Relaxed structures from a DFT study of Ti at the Σ5 (210)[001] symmetric tilt grain boundary in fcc Cu

They can include metastable forms and reference structures, such as a clean host or a free molecule. Learned potentials proposed many of the starting structures, and made any amorphous part.

A periodic cell (Cu179Ti), relaxed in r2SCAN with the first 30 atoms held:
180
Lattice="10.727 0 0 3.5757 7.9954 0 0 0 24.6857" pbc="T T T"
Cu 2.682 3.903 0
Cu 6.257 3.903 0
Cu 9.833 3.903 0
Cu 4.47 7.901 0
Cu 8.045 7.901 0
Cu 11.621 7.901 0
Cu 4.47 2.358 1.133
Cu 8.045 2.358 1.133
Cu 11.621 2.358 1.133
Cu 6.257 6.355 1.133
Cu 9.833 6.355 1.133
Cu 13.409 6.355 1.133
Cu 2.682 0.771 1.672
Cu 6.257 0.771 1.672
Cu 9.833 0.771 1.672
Cu 4.47 4.769 1.672
Cu 8.045 4.769 1.672
Cu 11.621 4.769 1.672
Cu 2.682 0.771 23.013
Cu 6.257 0.771 23.013
Cu 9.833 0.771 23.013
Cu 4.47 4.769 23.013
Cu 8.045 4.769 23.013
Cu 11.621 4.769 23.013
Cu 4.47 2.358 23.553
Cu 8.045 2.358 23.553
Cu 11.621 2.358 23.553
Cu 6.257 6.355 23.553
Cu 9.833 6.355 23.553
Cu 13.409 6.355 23.553
Cu 2.683 3.214 2.562
Cu 6.257 3.215 2.562
Cu 9.833 3.214 2.561
Cu 4.469 7.213 2.56
Cu 8.046 7.215 2.559
Cu 11.62 7.213 2.559
Cu 0.893 1.584 3.403
Cu 4.47 1.585 3.405
Cu 8.045 1.584 3.406
Cu 2.683 5.582 3.403
Cu 6.256 5.582 3.401
Cu 9.833 5.583 3.404
Cu 11.619 4.008 4.15
Cu 2.681 0.01 4.155
Cu 6.259 0.01 4.157
Cu 9.83 0.01 4.156
Cu 4.47 4.008 4.156
Cu 8.046 4.007 4.155
Cu 2.681 2.416 4.969
Cu 6.258 2.414 4.97
Cu 9.831 2.414 4.972
Cu 4.467 6.417 4.966
Cu 8.042 6.415 4.963
Cu 11.625 6.412 4.967
Cu 0.892 0.82 5.782
Cu 4.469 0.818 5.784
Cu 8.045 0.815 5.79
Cu 2.68 4.814 5.779
Cu 6.256 4.818 5.776
Cu 9.831 4.819 5.78
Cu 11.619 3.231 6.549
Cu 4.471 3.224 6.557
Cu 8.043 3.225 6.556
Cu 6.254 7.229 6.559
Cu 9.833 7.221 6.552
Cu 13.41 7.225 6.563
Cu 2.679 1.635 7.375
Cu 6.26 1.625 7.381
Cu 9.83 1.63 7.38
Cu 4.472 5.63 7.365
Cu 8.038 5.63 7.366
Cu 11.621 5.628 7.377
Cu 4.474 0.039 8.177
Cu 8.042 0.031 8.191
Cu 0.888 0.052 8.188
Cu 2.685 4.044 8.174
Cu 6.258 4.032 8.173
Cu 9.825 4.042 8.171
Cu 4.476 2.451 8.94
Cu 8.038 2.453 8.944
Cu 6.251 6.482 8.938
Cu 9.828 6.46 8.937
Cu 13.414 6.46 8.944
Cu 11.617 2.47 8.95
Cu 6.254 0.819 9.805
Cu 9.854 0.837 9.807
Cu 2.661 0.858 9.797
Cu 4.506 4.843 9.752
Cu 11.619 4.835 9.79
Cu 8.005 4.854 9.756
Cu 2.736 3.331 10.626
Cu 9.777 3.329 10.617
Cu 8.009 7.274 10.648
Cu 6.258 3.249 10.659
Cu 4.491 7.285 10.673
Cu 11.628 7.254 10.672
Cu 4.442 1.679 11.231
Cu 8.07 1.671 11.227
Cu 2.734 5.701 11.224
Cu 6.248 5.663 11.237
Cu 9.783 5.717 11.216
Ti 0.893 1.815 11.417
Cu 6.241 0.073 12.346
Cu 8.041 4.049 12.334
Cu 4.481 4.058 12.349
Cu 11.607 4.284 12.295
Cu 2.7 0.012 12.389
Cu 9.823 0.006 12.383
Cu 4.46 1.539 13.497
Cu 8.052 1.527 13.491
Cu 2.676 5.513 13.498
Cu 6.295 5.486 13.504
Cu 9.796 5.531 13.486
Cu 0.887 1.322 13.675
Cu 2.585 3.075 13.887
Cu 9.914 3.079 13.885
Cu 6.264 3.097 14.016
Cu 4.489 7.001 14.048
Cu 8.053 7.111 14.046
Cu 11.59 7.095 14.011
Cu 6.256 0.688 14.922
Cu 4.457 4.63 14.906
Cu 8.071 4.643 14.92
Cu 11.602 4.681 14.912
Cu 2.735 0.662 14.972
Cu 9.77 0.651 14.965
Cu 4.464 2.322 15.764
Cu 8.05 2.321 15.759
Cu 11.614 2.346 15.791
Cu 6.268 6.3 15.767
Cu 9.828 6.312 15.765
Cu 13.398 6.303 15.763
Cu 2.676 3.901 16.496
Cu 6.26 3.899 16.507
Cu 9.831 3.9 16.508
Cu 4.467 7.906 16.498
Cu 8.065 7.899 16.534
Cu 11.597 7.896 16.527
Cu 2.681 1.517 17.334
Cu 6.258 1.519 17.331
Cu 9.829 1.515 17.333
Cu 4.468 5.508 17.312
Cu 8.046 5.504 17.328
Cu 11.617 5.502 17.325
Cu 4.467 3.129 18.135
Cu 8.044 3.124 18.14
Cu 11.62 3.129 18.15
Cu 6.256 7.125 18.133
Cu 9.832 7.119 18.146
Cu 13.407 7.123 18.13
Cu 0.892 0.729 18.914
Cu 4.469 0.735 18.918
Cu 8.044 0.732 18.919
Cu 2.684 4.729 18.907
Cu 6.255 4.73 18.907
Cu 9.83 4.726 18.915
Cu 2.682 2.347 19.728
Cu 6.256 2.349 19.728
Cu 9.833 2.345 19.73
Cu 4.469 6.343 19.716
Cu 8.042 6.343 19.724
Cu 11.623 6.341 19.723
Cu 4.47 3.954 20.534
Cu 8.043 3.954 20.535
Cu 11.622 3.955 20.537
Cu 13.408 7.949 20.533
Cu 6.257 7.951 20.533
Cu 9.832 7.951 20.536
Cu 0.895 1.544 21.29
Cu 4.469 1.544 21.289
Cu 8.044 1.544 21.29
Cu 2.685 5.542 21.285
Cu 6.255 5.543 21.285
Cu 9.832 5.542 21.287
Cu 2.683 3.193 22.127
Cu 6.257 3.194 22.127
Cu 9.833 3.192 22.126
Cu 4.47 7.19 22.123
Cu 8.045 7.189 22.125
Cu 11.621 7.188 22.125

A slab (Cu179Ti), relaxed in r2SCAN with the first 30 atoms held:
180
Lattice="10.727 0 0 3.5757 7.9954 0 0 0 36.25" pbc="T T F"
Cu 2.678 0.809 16.051
Cu 6.254 0.809 16.051
Cu 9.829 0.809 16.051
Cu 4.466 4.806 16.051
Cu 8.042 4.806 16.051
Cu 11.617 4.806 16.051
Cu 4.466 2.399 16.594
Cu 8.042 2.399 16.594
Cu 11.617 2.399 16.594
Cu 6.254 6.396 16.594
Cu 9.829 6.396 16.594
Cu 13.405 6.396 16.594
Cu 2.678 3.949 17.728
Cu 6.254 3.949 17.728
Cu 9.829 3.949 17.728
Cu 4.466 7.947 17.728
Cu 8.042 7.947 17.728
Cu 11.617 7.947 17.728
Cu 4.466 2.401 18.861
Cu 8.042 2.401 18.861
Cu 11.617 2.401 18.861
Cu 6.254 6.399 18.861
Cu 9.829 6.399 18.861
Cu 13.405 6.399 18.861
Cu 2.678 0.811 19.405
Cu 6.254 0.811 19.405
Cu 9.829 0.811 19.405
Cu 4.466 4.809 19.405
Cu 8.042 4.809 19.405
Cu 11.617 4.809 19.405
Cu 0.887 1.62 6.488
Cu 4.462 1.619 6.488
Cu 8.039 1.62 6.489
Cu 2.675 5.617 6.489
Cu 6.251 5.617 6.49
Cu 9.825 5.617 6.49
Cu 2.675 3.201 7.162
Cu 6.25 3.201 7.162
Cu 9.827 3.201 7.163
Cu 4.463 7.199 7.163
Cu 8.038 7.199 7.163
Cu 11.614 7.199 7.162
Cu 2.675 0.785 7.91
Cu 6.25 0.785 7.911
Cu 9.827 0.786 7.911
Cu 4.463 4.783 7.912
Cu 8.038 4.783 7.912
Cu 11.614 4.783 7.912
Cu 4.463 2.419 8.765
Cu 8.039 2.42 8.766
Cu 11.615 2.419 8.766
Cu 6.25 6.418 8.767
Cu 9.827 6.417 8.767
Cu 13.402 6.417 8.766
Cu 0.888 0.015 9.56
Cu 4.463 0.015 9.56
Cu 8.039 0.015 9.559
Cu 2.676 4.013 9.559
Cu 6.251 4.013 9.559
Cu 9.827 4.013 9.559
Cu 2.676 1.604 10.348
Cu 6.252 1.604 10.349
Cu 9.828 1.605 10.349
Cu 4.464 5.602 10.35
Cu 8.04 5.602 10.35
Cu 11.616 5.603 10.351
Cu 4.465 3.204 11.157
Cu 8.04 3.204 11.156
Cu 11.616 3.204 11.157
Cu 6.252 7.202 11.159
Cu 9.829 7.202 11.157
Cu 13.404 7.202 11.157
Cu 0.889 0.81 11.953
Cu 4.464 0.809 11.953
Cu 8.04 0.81 11.951
Cu 2.677 4.807 11.953
Cu 6.252 4.807 11.952
Cu 9.828 4.807 11.952
Cu 2.677 2.415 12.754
Cu 6.252 2.415 12.755
Cu 9.828 2.415 12.756
Cu 4.464 6.413 12.757
Cu 8.04 6.413 12.756
Cu 11.616 6.413 12.758
Cu 2.677 0.016 13.565
Cu 6.253 0.015 13.564
Cu 9.828 0.016 13.564
Cu 4.465 4.013 13.563
Cu 8.04 4.013 13.563
Cu 11.616 4.014 13.565
Cu 0.889 1.601 14.328
Cu 4.465 1.601 14.327
Cu 8.04 1.6 14.326
Cu 2.677 5.598 14.328
Cu 6.253 5.598 14.327
Cu 9.828 5.598 14.327
Cu 2.679 3.239 15.16
Cu 6.254 3.24 15.161
Cu 9.829 3.24 15.162
Cu 4.466 7.238 15.162
Cu 8.042 7.238 15.161
Cu 11.617 7.238 15.164
Cu 2.677 3.245 20.284
Cu 6.254 3.244 20.294
Cu 9.83 3.242 20.293
Cu 4.465 7.241 20.294
Cu 8.042 7.238 20.295
Cu 11.618 7.24 20.294
Cu 0.888 1.602 21.134
Cu 4.468 1.602 21.132
Cu 8.041 1.603 21.132
Cu 2.684 5.599 21.133
Cu 6.25 5.603 21.135
Cu 9.826 5.599 21.131
Cu 2.678 0.02 21.893
Cu 6.254 0.019 21.887
Cu 9.827 0.018 21.889
Cu 4.465 4.015 21.889
Cu 8.041 4.021 21.885
Cu 11.617 4.02 21.887
Cu 2.676 2.424 22.682
Cu 6.255 2.42 22.703
Cu 9.826 2.42 22.699
Cu 4.465 6.418 22.708
Cu 8.038 6.419 22.706
Cu 11.617 6.412 22.693
Cu 0.883 0.813 23.51
Cu 4.469 0.815 23.508
Cu 8.041 0.816 23.511
Cu 2.674 4.807 23.516
Cu 6.252 4.812 23.511
Cu 9.83 4.809 23.509
Cu 4.464 3.217 24.291
Cu 8.043 3.217 24.292
Cu 11.613 3.214 24.29
Cu 6.247 7.218 24.309
Cu 9.847 7.204 24.282
Cu 13.389 7.203 24.287
Cu 2.677 1.62 25.081
Cu 6.256 1.609 25.103
Cu 9.823 1.614 25.107
Cu 4.455 5.606 25.111
Cu 8.045 5.623 25.098
Cu 11.619 5.61 25.115
Cu 0.862 0.003 25.907
Cu 4.49 0.007 25.902
Cu 8.039 0.02 25.914
Cu 2.671 3.997 25.927
Cu 6.266 4.01 25.894
Cu 9.819 4.026 25.9
Cu 8.04 2.438 26.7
Cu 11.594 2.446 26.696
Cu 4.484 2.454 26.702
Cu 6.252 6.396 26.701
Cu 9.831 6.426 26.709
Cu 13.397 6.426 26.713
Cu 6.24 0.849 27.508
Cu 9.833 0.844 27.509
Cu 4.453 4.846 27.503
Cu 8.051 4.841 27.495
Cu 11.614 4.835 27.508
Ti 2.68 0.815 27.557
Cu 6.251 3.237 28.349
Cu 11.608 7.21 28.341
Cu 2.677 3.232 28.4
Cu 9.827 3.217 28.352
Cu 4.426 7.181 28.421
Cu 8.083 7.187 28.408
Cu 8.031 1.648 29.098
Cu 2.63 5.63 29.135
Cu 9.859 5.607 29.125
Cu 6.265 5.653 29.101
Cu 0.851 1.632 29.172
Cu 4.506 1.656 29.175
Cu 6.298 0.045 29.798
Cu 9.768 0.061 29.803
Cu 11.597 4.026 29.814
Cu 4.48 4.095 29.79
Cu 8.041 4.052 29.778
Cu 2.686 0.07 29.873

A slab (Cu179Ti), relaxed in r2SCAN with the first 30 atoms held:
180
Lattice="10.727 0 0 3.5757 7.9954 0 0 0 36.25" pbc="T T F"
Cu 2.678 0.809 16.051
Cu 6.254 0.809 16.051
Cu 9.829 0.809 16.051
Cu 4.466 4.806 16.051
Cu 8.042 4.806 16.051
Cu 11.617 4.806 16.051
Cu 4.466 2.399 16.594
Cu 8.042 2.399 16.594
Cu 11.617 2.399 16.594
Cu 6.254 6.396 16.594
Cu 9.829 6.396 16.594
Cu 13.405 6.396 16.594
Cu 2.678 3.949 17.728
Cu 6.254 3.949 17.728
Cu 9.829 3.949 17.728
Cu 4.466 7.947 17.728
Cu 8.042 7.947 17.728
Cu 11.617 7.947 17.728
Cu 4.466 2.401 18.861
Cu 8.042 2.401 18.861
Cu 11.617 2.401 18.861
Cu 6.254 6.399 18.861
Cu 9.829 6.399 18.861
Cu 13.405 6.399 18.861
Cu 2.678 0.811 19.405
Cu 6.254 0.811 19.405
Cu 9.829 0.811 19.405
Cu 4.466 4.809 19.405
Cu 8.042 4.809 19.405
Cu 11.617 4.809 19.405
Cu 0.888 1.623 6.489
Cu 4.463 1.622 6.49
Cu 8.039 1.623 6.489
Cu 2.675 5.62 6.49
Cu 6.252 5.62 6.489
Cu 9.827 5.62 6.489
Cu 2.675 3.204 7.163
Cu 6.251 3.204 7.162
Cu 9.827 3.204 7.162
Cu 4.463 7.202 7.163
Cu 8.039 7.202 7.163
Cu 11.615 7.202 7.163
Cu 2.675 0.788 7.912
Cu 6.251 0.788 7.911
Cu 9.827 0.788 7.911
Cu 4.463 4.786 7.912
Cu 8.039 4.786 7.911
Cu 11.614 4.786 7.912
Cu 4.464 2.423 8.767
Cu 8.039 2.422 8.766
Cu 11.615 2.422 8.766
Cu 6.252 6.42 8.767
Cu 9.827 6.42 8.766
Cu 13.403 6.42 8.766
Cu 0.888 0.018 9.56
Cu 4.464 0.018 9.559
Cu 8.04 0.018 9.559
Cu 2.676 4.016 9.56
Cu 6.252 4.016 9.559
Cu 9.827 4.016 9.56
Cu 6.253 1.607 10.35
Cu 9.828 1.607 10.349
Cu 4.465 5.605 10.35
Cu 8.041 5.605 10.349
Cu 2.677 1.607 10.35
Cu 11.616 5.605 10.35
Cu 4.465 3.207 11.158
Cu 8.041 3.207 11.156
Cu 11.617 3.206 11.157
Cu 6.253 7.205 11.157
Cu 9.829 7.205 11.157
Cu 13.404 7.204 11.158
Cu 0.889 0.812 11.952
Cu 4.465 0.812 11.951
Cu 8.041 0.812 11.951
Cu 2.677 4.81 11.952
Cu 6.253 4.81 11.951
Cu 9.829 4.81 11.952
Cu 2.677 2.418 12.757
Cu 6.253 2.418 12.756
Cu 9.828 2.417 12.755
Cu 4.465 6.415 12.757
Cu 8.041 6.415 12.756
Cu 11.616 6.416 12.757
Cu 2.677 0.018 13.564
Cu 6.253 0.018 13.563
Cu 9.828 0.018 13.564
Cu 4.465 4.016 13.564
Cu 8.041 4.016 13.563
Cu 11.616 4.016 13.563
Cu 0.889 1.602 14.326
Cu 4.465 1.602 14.326
Cu 8.041 1.602 14.327
Cu 2.677 5.6 14.327
Cu 6.254 5.6 14.326
Cu 9.828 5.6 14.327
Cu 2.678 3.241 15.163
Cu 6.254 3.242 15.162
Cu 9.829 3.241 15.161
Cu 4.466 7.239 15.163
Cu 8.042 7.239 15.162
Cu 11.617 7.239 15.163
Cu 2.677 3.241 20.293
Cu 6.255 3.24 20.294
Cu 9.829 3.239 20.292
Cu 4.464 7.238 20.292
Cu 8.042 7.238 20.294
Cu 11.618 7.237 20.292
Cu 0.888 1.6 21.134
Cu 4.466 1.603 21.132
Cu 8.041 1.601 21.134
Cu 2.677 5.599 21.133
Cu 6.256 5.598 21.133
Cu 9.827 5.599 21.129
Cu 2.675 0.016 21.881
Cu 6.258 0.015 21.885
Cu 9.826 0.016 21.889
Cu 4.465 4.016 21.885
Cu 8.042 4.014 21.889
Cu 11.615 4.015 21.884
Cu 2.675 2.417 22.699
Cu 6.254 2.416 22.704
Cu 9.828 2.417 22.705
Cu 4.463 6.416 22.699
Cu 8.044 6.415 22.704
Cu 11.614 6.412 22.702
Cu 0.885 0.809 23.511
Cu 4.466 0.807 23.494
Cu 8.041 0.811 23.513
Cu 2.674 4.809 23.509
Cu 6.252 4.808 23.507
Cu 9.829 4.807 23.505
Cu 4.463 3.215 24.29
Cu 8.039 3.213 24.296
Cu 11.616 3.213 24.292
Cu 6.254 7.204 24.286
Cu 9.829 7.204 24.297
Cu 13.4 7.209 24.297
Cu 2.69 1.604 25.085
Cu 6.24 1.605 25.095
Cu 9.823 1.616 25.109
Cu 4.464 5.612 25.1
Cu 8.045 5.605 25.105
Cu 11.609 5.61 25.108
Cu 0.897 0.017 25.903
Cu 4.469 0.006 25.894
Cu 8.025 0.004 25.917
Cu 2.674 4.007 25.9
Cu 6.248 4.012 25.905
Cu 9.832 4.004 25.927
Cu 4.46 2.431 26.691
Cu 8.02 2.412 26.694
Cu 11.636 2.416 26.695
Cu 6.249 6.432 26.68
Cu 9.826 6.41 26.721
Cu 13.407 6.419 26.683
Cu 2.695 0.825 27.489
Cu 6.23 0.821 27.497
Cu 9.826 0.792 27.466
Cu 8.027 4.835 27.504
Cu 4.46 4.854 27.487
Cu 11.629 4.855 27.517
Cu 2.685 3.237 28.334
Cu 6.235 3.222 28.335
Cu 8.041 7.198 28.328
Cu 4.479 7.238 28.366
Cu 11.596 7.217 28.392
Ti 9.828 3.147 28.463
Cu 1.024 1.625 29.146
Cu 4.451 1.641 29.094
Cu 7.918 1.609 29.139
Cu 6.234 5.647 29.069
Cu 2.7 5.698 29.087
Cu 9.816 5.623 29.164
Cu 2.751 0.005 29.816
Cu 6.17 0.03 29.828
Cu 9.835 0.208 29.766
Cu 4.457 4.067 29.77
Cu 7.953 4.055 29.854
Cu 11.703 4.08 29.856

A slab (Cu179Ti, net moment 1.5 μB), relaxed in r2SCAN with the first 30 atoms held:
180
Lattice="10.727 0 0 3.5757 7.9954 0 0 0 36.25" pbc="T T F"
Cu 2.678 0.809 16.051
Cu 6.254 0.809 16.051
Cu 9.829 0.809 16.051
Cu 4.466 4.806 16.051
Cu 8.042 4.806 16.051
Cu 11.617 4.806 16.051
Cu 4.466 2.399 16.594
Cu 8.042 2.399 16.594
Cu 11.617 2.399 16.594
Cu 6.254 6.396 16.594
Cu 9.829 6.396 16.594
Cu 13.405 6.396 16.594
Cu 2.678 3.949 17.728
Cu 6.254 3.949 17.728
Cu 9.829 3.949 17.728
Cu 4.466 7.947 17.728
Cu 8.042 7.947 17.728
Cu 11.617 7.947 17.728
Cu 4.466 2.401 18.861
Cu 8.042 2.401 18.861
Cu 11.617 2.401 18.861
Cu 6.254 6.399 18.861
Cu 9.829 6.399 18.861
Cu 13.405 6.399 18.861
Cu 2.678 0.811 19.405
Cu 6.254 0.811 19.405
Cu 9.829 0.811 19.405
Cu 4.466 4.809 19.405
Cu 8.042 4.809 19.405
Cu 11.617 4.809 19.405
Cu 0.978 1.505 6.428
Cu 7.961 1.509 6.435
Cu 4.452 1.647 6.491
Cu 2.681 5.609 6.492
Cu 6.258 5.607 6.489
Cu 9.814 5.809 6.47
Ti 9.829 3.247 6.888
Cu 2.629 3.203 7.139
Cu 6.297 3.193 7.142
Cu 4.476 7.164 7.173
Cu 7.984 7.236 7.17
Cu 11.657 7.196 7.186
Cu 6.228 0.77 7.927
Cu 9.845 0.781 7.864
Cu 4.467 4.754 7.9
Cu 8.039 4.828 7.92
Cu 11.612 4.825 7.919
Cu 2.681 0.797 7.958
Cu 8.057 2.418 8.733
Cu 11.597 2.425 8.734
Cu 4.465 2.425 8.766
Cu 6.236 6.42 8.783
Cu 9.821 6.432 8.791
Cu 13.427 6.414 8.786
Cu 9.827 4.01 9.523
Cu 0.886 0.029 9.567
Cu 4.457 0.017 9.582
Cu 8.049 0.021 9.558
Cu 2.672 4.004 9.553
Cu 6.259 4.005 9.55
Cu 6.257 1.603 10.35
Cu 9.827 1.611 10.326
Cu 4.467 5.594 10.35
Cu 2.674 1.611 10.363
Cu 8.038 5.603 10.355
Cu 11.617 5.607 10.352
Cu 8.046 3.204 11.15
Cu 4.466 3.202 11.155
Cu 11.61 3.208 11.152
Cu 6.247 7.202 11.167
Cu 9.831 7.208 11.171
Cu 13.408 7.203 11.162
Cu 8.048 0.81 11.948
Cu 2.677 4.803 11.947
Cu 6.254 4.803 11.948
Cu 9.828 4.807 11.947
Cu 0.883 0.812 11.954
Cu 4.464 0.81 11.962
Cu 9.828 2.414 12.748
Cu 2.673 2.416 12.755
Cu 6.257 2.413 12.751
Cu 4.464 6.411 12.759
Cu 8.04 6.414 12.758
Cu 11.617 6.411 12.757
Cu 2.674 0.016 13.57
Cu 6.258 0.017 13.57
Cu 9.828 0.015 13.568
Cu 4.467 4.012 13.562
Cu 8.042 4.013 13.561
Cu 11.614 4.013 13.563
Cu 0.888 1.601 14.328
Cu 4.466 1.602 14.326
Cu 8.042 1.601 14.325
Cu 2.678 5.596 14.325
Cu 6.254 5.595 14.325
Cu 9.828 5.598 14.327
Cu 2.678 3.24 15.161
Cu 6.255 3.239 15.16
Cu 9.829 3.239 15.159
Cu 4.465 7.237 15.164
Cu 8.041 7.238 15.162
Cu 11.618 7.236 15.162
Cu 2.678 3.241 20.294
Cu 6.254 3.241 20.294
Cu 9.829 3.241 20.294
Cu 4.466 7.239 20.294
Cu 8.042 7.238 20.295
Cu 11.617 7.239 20.294
Cu 0.889 1.602 21.133
Cu 4.466 1.602 21.133
Cu 8.041 1.602 21.133
Cu 2.677 5.6 21.133
Cu 6.254 5.6 21.133
Cu 9.829 5.6 21.133
Cu 2.677 0.019 21.886
Cu 6.252 0.019 21.886
Cu 9.828 0.018 21.885
Cu 4.464 4.016 21.885
Cu 8.04 4.016 21.886
Cu 11.616 4.016 21.886
Cu 2.676 2.418 22.703
Cu 6.252 2.418 22.704
Cu 9.827 2.417 22.703
Cu 4.464 6.415 22.703
Cu 8.04 6.415 22.704
Cu 11.615 6.416 22.703
Cu 0.887 0.81 23.507
Cu 4.463 0.81 23.508
Cu 8.039 0.81 23.508
Cu 2.675 4.808 23.507
Cu 6.251 4.808 23.508
Cu 9.827 4.808 23.508
Cu 4.463 3.211 24.292
Cu 8.039 3.211 24.293
Cu 11.615 3.211 24.293
Cu 6.251 7.209 24.292
Cu 9.827 7.209 24.293
Cu 13.403 7.209 24.292
Cu 2.675 1.607 25.103
Cu 6.251 1.607 25.104
Cu 9.827 1.607 25.104
Cu 4.463 5.605 25.103
Cu 8.039 5.605 25.104
Cu 11.614 5.605 25.103
Cu 0.886 0.004 25.905
Cu 4.462 0.004 25.906
Cu 8.038 0.004 25.906
Cu 2.674 4.002 25.905
Cu 6.25 4.002 25.905
Cu 9.826 4.002 25.906
Cu 4.461 2.417 26.694
Cu 8.037 2.417 26.695
Cu 11.613 2.417 26.695
Cu 6.249 6.415 26.694
Cu 9.825 6.415 26.695
Cu 13.401 6.415 26.695
Cu 2.673 0.821 27.49
Cu 6.249 0.821 27.49
Cu 9.825 0.821 27.49
Cu 4.461 4.819 27.49
Cu 8.037 4.819 27.49
Cu 11.612 4.819 27.49
Cu 2.673 3.187 28.345
Cu 6.248 3.186 28.345
Cu 9.824 3.187 28.345
Cu 4.461 7.184 28.345
Cu 8.036 7.184 28.345
Cu 11.612 7.184 28.345
Cu 0.885 1.605 29.09
Cu 4.46 1.605 29.09
Cu 8.036 1.605 29.09
Cu 2.673 5.603 29.09
Cu 6.248 5.603 29.09
Cu 9.824 5.603 29.09
Cu 2.673 0.024 29.769
Cu 6.248 0.024 29.768
Cu 9.824 0.024 29.769
Cu 4.46 4.022 29.768
Cu 8.036 4.022 29.768
Cu 11.612 4.022 29.768
